Relaxed structures: Pm-3m CoAl(111) on R-3c Al2O3(0001)

4 cells of CoAl(111) on 3 of Al2O3(0001), with [1-10] along [10-10]; the film is strained by +3.3% and +3.3% in the plane and −0.8% along its normal. The learned potential PET-MAD placed the film on the substrate, for up to three pairs of terminations. DFT then relaxed up to 6 Å on each side of the interface, with the rest of the substrate held and the rest of the film rigid, and the same atoms of each slab alone.

The interface (80 Al, 32 Co and 72 O atoms), relaxed in r2SCAN+rVV10:
184
Lattice="0 8.2256 0 -7.1236 -4.1128 0 0 0 43.2" pbc="T T F"
Al -2.374 -1.37 6.974
Al -4.748 2.742 6.974
Al 0.001 2.742 6.974
O -6.32 -2.845 7.167
O -4.053 -1.332 7.167
O -6.249 0.062 7.167
O -1.5 0.062 7.167
O -3.945 1.268 7.167
O -6.427 2.781 7.167
O -1.678 2.781 7.167
O -3.874 4.175 7.167
O -1.571 5.381 7.167
Al -2.374 1.37 8.05
Al -4.749 5.483 8.05
Al 0 5.483 8.05
Al -4.749 0 8.313
Al 0 0 8.313
Al -2.374 4.112 8.313
O -5.489 -1.463 9.313
O -3.112 0.089 9.314
O -5.646 1.371 9.315
O -0.896 1.371 9.315
O -3.115 2.649 9.313
O -5.486 4.202 9.314
O -0.737 4.202 9.314
O -3.271 5.484 9.315
O -0.74 6.762 9.313
Al -4.749 2.741 10.188
Al 0 2.741 10.188
Al -2.374 6.854 10.188
Al -4.749 -2.742 10.645
Al -2.375 1.371 10.645
Al 0 5.484 10.645
O -6.396 -2.631 11.491
O -3.829 -1.371 11.491
O -6.396 -0.111 11.491
O -1.647 -0.111 11.491
O -4.022 1.482 11.491
O -6.203 2.742 11.491
O -1.454 2.742 11.491
O -4.022 4.001 11.491
O -1.647 5.595 11.491
Al -4.749 0 12.329
Al 0 0 12.329
Al -2.374 4.113 12.329
Al -2.374 -1.371 12.812
Al -4.749 2.742 12.812
Al 0 2.742 12.812
O -5.476 -1.259 13.65
O -3.295 0 13.65
O -5.476 1.26 13.65
O -0.727 1.259 13.65
O -3.102 2.853 13.65
O -5.669 4.113 13.65
O -0.92 4.113 13.65
O -3.102 5.372 13.65
O -0.727 6.966 13.65
Al -4.749 -2.742 14.488
Al -2.374 1.371 14.488
Al 0 5.484 14.488
Al -4.749 0 14.97
Al 0 0 14.97
Al -2.374 4.113 14.97
O -6.203 -2.742 15.808
O -4.022 -1.482 15.808
O -6.396 0.111 15.808
O -1.647 0.111 15.808
O -3.829 1.371 15.808
O -6.396 2.63 15.808
O -1.647 2.631 15.808
O -4.022 4.224 15.808
O -1.454 5.484 15.808
Al -2.374 -1.371 16.646
Al -4.749 2.742 16.646
Al 0 2.742 16.646
Al -4.749 -2.742 17.129
Al -2.374 1.371 17.129
Al 0 5.484 17.129
O -5.669 -1.371 17.967
O -3.102 -0.111 17.967
O -5.476 1.482 17.967
O -0.727 1.482 17.967
O -3.295 2.742 17.967
O -5.476 4.001 17.967
O -0.727 4.001 17.967
O -3.102 5.595 17.967
O -0.92 6.855 17.967
Al -4.744 0.003 18.823
Al -7.122 4.111 18.821
Al -2.377 4.111 18.751
Al -7.106 -1.394 19.29
Al -2.402 -1.354 19.299
Al -4.726 2.746 19.296
O -6.185 0.002 20.136
O -6.395 2.849 20.123
O -1.62 2.837 20.089
O -3.838 4.138 20.071
O -1.625 5.387 20.054
O -6.379 -2.844 20.185
O -4.038 -1.264 20.208
O -1.461 -0.014 20.185
O -4.007 1.25 20.155
Al -0.006 5.488 20.846
Al -2.347 1.39 21.092
Al -4.753 5.43 21.147
Al -2.367 4.115 21.281
Al -4.745 0.028 21.473
Al -7.096 4.109 21.496
O -3.039 2.721 22.14
O -0.712 4.26 22.145
O -3.211 5.409 22.168
O -0.885 1.32 22.345
O -5.501 4.155 22.328
O -3.124 0.119 22.407
O -5.572 1.447 22.352
O -0.736 6.743 22.374
O -5.528 -1.371 22.483
Al -2.498 6.742 23.004
Al -0.235 2.781 23.064
Al -4.493 2.877 23.115
Al -7.013 1.357 23.427
Al -2.639 0.737 24.273
Al -5.258 -1.52 24.375
Al -2.321 4.536 24.652
Co -6.936 -3.448 25.252
Co -3.183 -1.499 25.292
Co -7.047 0.162 25.274
Co -3.498 2.594 25.337
Al -0.903 6.623 25.93
Al -4.671 0.544 25.955
Al -1.151 2.464 26.003
Al -4.607 4.619 25.963
Co -5.749 -1.564 26.83
Co -2.243 0.483 26.804
Co -5.783 2.558 26.809
Co -2.216 4.596 26.937
Al -6.97 -3.616 27.595
Al -3.396 -1.562 27.643
Al -6.96 0.493 27.634
Al -3.414 2.544 27.666
Co -4.589 0.489 28.437
Co -1.026 2.547 28.449
Co -4.59 4.611 28.442
Co -1.025 6.665 28.428
Al -5.777 -1.569 29.228
Al -2.204 0.493 29.218
Al -5.783 2.555 29.213
Al -2.21 4.609 29.268
Co -6.962 -3.619 30.044
Co -3.4 -1.562 30.044
Co -6.962 0.494 30.044
Co -3.4 2.551 30.044
Al -4.587 0.494 30.851
Al -1.026 2.551 30.851
Al -4.587 4.607 30.851
Al -1.026 6.663 30.851
Co -5.773 -1.562 31.642
Co -2.212 0.495 31.642
Co -5.773 2.551 31.642
Co -2.212 4.607 31.642
Al -6.962 -3.618 32.48
Al -3.401 -1.562 32.48
Al -6.962 0.495 32.48
Al -3.401 2.551 32.48
Co -4.586 0.495 33.231
Co -1.024 2.551 33.231
Co -4.586 4.608 33.231
Co -1.024 6.664 33.231
Al -5.775 -1.562 34.039
Al -2.213 0.494 34.039
Al -5.775 2.551 34.039
Al -2.213 4.607 34.039
Co -6.96 -3.619 34.894
Co -3.398 -1.563 34.894
Co -6.96 0.494 34.894
Co -3.398 2.55 34.894
Al -4.587 0.495 35.706
Al -1.025 2.551 35.706
Al -4.587 4.607 35.706
Al -1.025 6.664 35.706
Co -5.773 -1.563 36.284
Co -2.212 0.494 36.284
Co -5.773 2.55 36.284
Co -2.212 4.607 36.284

The strained slab of Pm-3m CoAl(111) alone (32 Al and 32 Co atoms), relaxed in r2SCAN+rVV10:
64
Lattice="0 8.2256 0 -7.1236 -4.1128 0 0 0 25.6" pbc="T T F"
Al -5.703 -1.602 6.87
Al -2.141 0.454 6.87
Al -5.703 2.511 6.87
Al -2.141 4.567 6.87
Co -6.89 -3.66 7.705
Co -3.328 -1.604 7.705
Co -6.89 0.452 7.705
Co -3.328 2.509 7.705
Al -4.51 0.463 8.321
Al -0.948 2.519 8.321
Al -4.51 4.575 8.321
Al -0.948 6.632 8.321
Co -5.698 -1.596 9.274
Co -2.136 0.46 9.274
Co -5.698 2.516 9.274
Co -2.136 4.573 9.274
Al -6.884 -3.65 10.033
Al -3.323 -1.594 10.033
Al -6.884 0.463 10.033
Al -3.323 2.519 10.033
Co -4.509 0.463 10.844
Co -0.947 2.52 10.844
Co -4.509 4.576 10.844
Co -0.947 6.633 10.844
Al -5.696 -1.591 11.645
Al -2.134 0.465 11.645
Al -5.696 2.522 11.645
Al -2.134 4.578 11.645
Co -6.882 -3.647 12.449
Co -3.32 -1.591 12.449
Co -6.882 0.466 12.449
Co -3.32 2.522 12.449
Al -4.508 0.466 13.256
Al -0.946 2.522 13.256
Al -4.508 4.579 13.256
Al -0.946 6.635 13.256
Co -5.694 -1.59 14.047
Co -2.132 0.466 14.047
Co -5.694 2.523 14.047
Co -2.132 4.579 14.047
Al -6.883 -3.647 14.885
Al -3.321 -1.59 14.885
Al -6.883 0.466 14.885
Al -3.321 2.523 14.885
Co -4.507 0.466 15.637
Co -0.945 2.523 15.637
Co -4.507 4.579 15.637
Co -0.945 6.636 15.637
Al -5.695 -1.59 16.444
Al -2.134 0.466 16.444
Al -5.695 2.522 16.444
Al -2.134 4.579 16.444
Co -6.88 -3.648 17.299
Co -3.319 -1.591 17.299
Co -6.88 0.465 17.299
Co -3.319 2.521 17.299
Al -4.507 0.466 18.111
Al -0.946 2.523 18.111
Al -4.507 4.579 18.111
Al -0.946 6.635 18.111
Co -5.694 -1.591 18.689
Co -2.132 0.465 18.689
Co -5.694 2.522 18.689
Co -2.132 4.578 18.689

The interface (80 Al, 32 Co and 72 O atoms), relaxed in r2SCAN+rVV10:
184
Lattice="0 8.2256 0 -7.1236 -4.1128 0 0 0 43.2" pbc="T T F"
Al -2.374 -1.37 7.001
Al -4.748 2.742 7.001
Al 0.001 2.742 7.001
O -6.32 -2.845 7.194
O -4.053 -1.332 7.194
O -6.249 0.062 7.194
O -1.5 0.062 7.194
O -3.945 1.268 7.194
O -6.427 2.781 7.194
O -1.678 2.781 7.194
O -3.874 4.175 7.194
O -1.571 5.381 7.194
Al -2.374 1.37 8.077
Al -4.749 5.483 8.077
Al 0 5.483 8.077
Al -4.749 0 8.34
Al 0 0 8.34
Al -2.374 4.112 8.34
O -5.489 -1.463 9.34
O -3.112 0.089 9.341
O -5.646 1.371 9.342
O -0.896 1.371 9.342
O -3.115 2.649 9.34
O -5.486 4.202 9.341
O -0.737 4.202 9.341
O -3.271 5.484 9.342
O -0.74 6.762 9.34
Al -4.749 2.741 10.215
Al 0 2.741 10.215
Al -2.374 6.854 10.215
Al -4.749 -2.742 10.672
Al -2.375 1.371 10.672
Al 0 5.484 10.672
O -6.396 -2.631 11.518
O -3.829 -1.371 11.518
O -6.396 -0.111 11.518
O -1.647 -0.111 11.518
O -4.022 1.482 11.518
O -6.203 2.742 11.518
O -1.454 2.742 11.518
O -4.022 4.001 11.518
O -1.647 5.595 11.518
Al -4.749 0 12.356
Al 0 0 12.356
Al -2.374 4.113 12.356
Al -2.374 -1.371 12.839
Al -4.749 2.742 12.839
Al 0 2.742 12.839
O -5.476 -1.259 13.677
O -3.295 0 13.677
O -5.476 1.26 13.677
O -0.727 1.259 13.677
O -3.102 2.853 13.677
O -5.669 4.113 13.677
O -0.92 4.113 13.677
O -3.102 5.372 13.677
O -0.727 6.966 13.677
Al -4.749 -2.742 14.515
Al -2.374 1.371 14.515
Al 0 5.484 14.515
Al -4.749 0 14.997
Al 0 0 14.997
Al -2.374 4.113 14.997
O -6.203 -2.742 15.835
O -4.022 -1.482 15.835
O -6.396 0.111 15.835
O -1.647 0.111 15.835
O -3.829 1.371 15.835
O -6.396 2.63 15.835
O -1.647 2.631 15.835
O -4.022 4.224 15.835
O -1.454 5.484 15.835
Al -2.374 -1.371 16.673
Al -4.749 2.742 16.673
Al 0 2.742 16.673
Al -4.749 -2.742 17.156
Al -2.374 1.371 17.156
Al 0 5.484 17.156
O -5.669 -1.371 17.994
O -3.102 -0.111 17.994
O -5.476 1.482 17.994
O -0.727 1.482 17.994
O -3.295 2.742 17.994
O -5.476 4.001 17.994
O -0.727 4.001 17.994
O -3.102 5.595 17.994
O -0.92 6.855 17.994
Al -4.748 -0.003 18.817
Al -7.119 4.108 18.798
Al -2.375 4.115 18.861
Al -4.737 2.739 19.31
Al -0.003 2.732 19.32
Al -2.365 6.855 19.319
O -1.455 0.033 20.135
O -6.386 2.824 20.106
O -6.363 -2.833 20.154
O -4.014 -1.291 20.151
O -6.215 -0.028 20.168
O -4.006 1.275 20.155
O -1.637 2.827 20.236
O -3.817 4.109 20.194
O -1.634 5.355 20.191
Al -7.11 1.348 21.092
Al -4.72 5.47 21.122
Al -2.374 1.371 21.157
Al -7.099 4.11 21.332
Al -4.721 -0.015 21.398
Al -2.368 4.096 21.529
O -3.14 0.113 22.233
O -5.544 4.195 22.23
O -0.661 6.8 22.181
O -5.665 1.249 22.267
O -5.332 -1.445 22.387
O -0.795 1.264 22.382
O -3.164 2.699 22.417
O -0.759 4.114 22.416
O -3.204 5.499 22.38
Al -2.259 -1.26 22.781
Al -4.926 2.701 22.804
Al -6.982 -1.467 22.966
Co -4.103 -2.037 24.119
Co -0.33 0.328 24.315
Co -0.224 4.676 24.291
Co -3.397 2.237 24.416
Al -4.912 0.34 25.041
Al -4.952 4.276 25.09
Al -1.26 2.454 25.204
Al -1.446 6.535 25.197
Co -6.073 -1.732 25.772
Co -6.16 2.35 25.841
Co -2.56 0.385 25.906
Co -2.574 4.446 25.88
Al -3.757 -1.727 26.587
Al -0.171 0.331 26.665
Al -3.753 2.388 26.709
Al -0.172 4.446 26.666
Co -4.923 0.319 27.483
Co -1.349 2.4 27.537
Co -4.922 4.435 27.493
Co -1.382 6.499 27.528
Al -6.104 -1.728 28.244
Al -2.55 0.325 28.278
Al -6.116 2.384 28.262
Al -2.551 4.448 28.273
Co -3.744 -1.728 29.074
Co -0.17 0.334 29.087
Co -3.734 2.384 29.101
Co -0.168 4.447 29.092
Al -4.921 0.333 29.894
Al -1.36 2.389 29.894
Al -4.921 4.446 29.894
Al -1.36 6.502 29.894
Co -6.109 -1.724 30.701
Co -2.547 0.333 30.701
Co -6.109 2.389 30.701
Co -2.547 4.446 30.701
Al -3.735 -1.723 31.495
Al -0.173 0.333 31.495
Al -3.735 2.39 31.495
Al -0.173 4.446 31.495
Co -4.921 0.333 32.304
Co -1.36 2.389 32.304
Co -4.921 4.446 32.304
Co -1.36 6.502 32.304
Al -6.109 -1.723 33.112
Al -2.547 0.334 33.112
Al -6.109 2.39 33.112
Al -2.547 4.447 33.112
Co -3.733 -1.722 33.862
Co -0.171 0.334 33.862
Co -3.733 2.39 33.862
Co -0.171 4.447 33.862
Al -4.922 0.336 34.813
Al -1.36 2.392 34.813
Al -4.922 4.449 34.813
Al -1.36 6.505 34.813
Co -6.107 -1.722 35.452
Co -2.545 0.335 35.452
Co -6.107 2.391 35.452
Co -2.545 4.447 35.452
Al -3.737 -1.721 36.237
Al -0.175 0.335 36.237
Al -3.737 2.392 36.237
Al -0.175 4.448 36.237

The strained slab of Pm-3m CoAl(111) alone (32 Al and 32 Co atoms), relaxed in r2SCAN+rVV10:
64
Lattice="0 8.2256 0 -7.1236 -4.1128 0 0 0 25.6" pbc="T T F"
Co -3.673 -1.789 6.885
Co -0.111 0.267 6.885
Co -3.673 2.324 6.885
Co -0.111 4.38 6.885
Al -4.856 0.276 7.5
Al -1.294 2.332 7.5
Al -4.856 4.389 7.5
Al -1.294 6.445 7.5
Co -6.044 -1.781 8.306
Co -2.482 0.276 8.306
Co -6.044 2.332 8.306
Co -2.482 4.388 8.306
Al -3.667 -1.778 9.147
Al -0.106 0.279 9.147
Al -3.667 2.335 9.147
Al -0.106 4.392 9.147
Co -4.855 0.277 9.954
Co -1.293 2.334 9.954
Co -4.855 4.39 9.954
Co -1.293 6.447 9.954
Al -6.042 -1.777 10.713
Al -2.48 0.279 10.713
Al -6.042 2.335 10.713
Al -2.48 4.392 10.713
Co -3.667 -1.777 11.555
Co -0.105 0.28 11.555
Co -3.667 2.336 11.555
Co -0.105 4.392 11.555
Al -4.854 0.28 12.346
Al -1.292 2.337 12.346
Al -4.854 4.393 12.346
Al -1.292 6.45 12.346
Co -6.041 -1.776 13.153
Co -2.479 0.28 13.153
Co -6.041 2.337 13.153
Co -2.479 4.393 13.153
Al -3.668 -1.776 13.947
Al -0.106 0.281 13.947
Al -3.668 2.337 13.947
Al -0.106 4.394 13.947
Co -4.854 0.281 14.756
Co -1.292 2.337 14.756
Co -4.854 4.393 14.756
Co -1.292 6.45 14.756
Al -6.041 -1.775 15.564
Al -2.48 0.282 15.564
Al -6.041 2.338 15.564
Al -2.48 4.394 15.564
Co -3.665 -1.775 16.314
Co -0.103 0.282 16.314
Co -3.665 2.338 16.314
Co -0.103 4.394 16.314
Al -4.855 0.283 17.266
Al -1.293 2.34 17.266
Al -4.855 4.396 17.266
Al -1.293 6.453 17.266
Co -6.04 -1.774 17.904
Co -2.478 0.282 17.904
Co -6.04 2.339 17.904
Co -2.478 4.395 17.904
Al -3.669 -1.774 18.689
Al -0.107 0.283 18.689
Al -3.669 2.339 18.689
Al -0.107 4.396 18.689
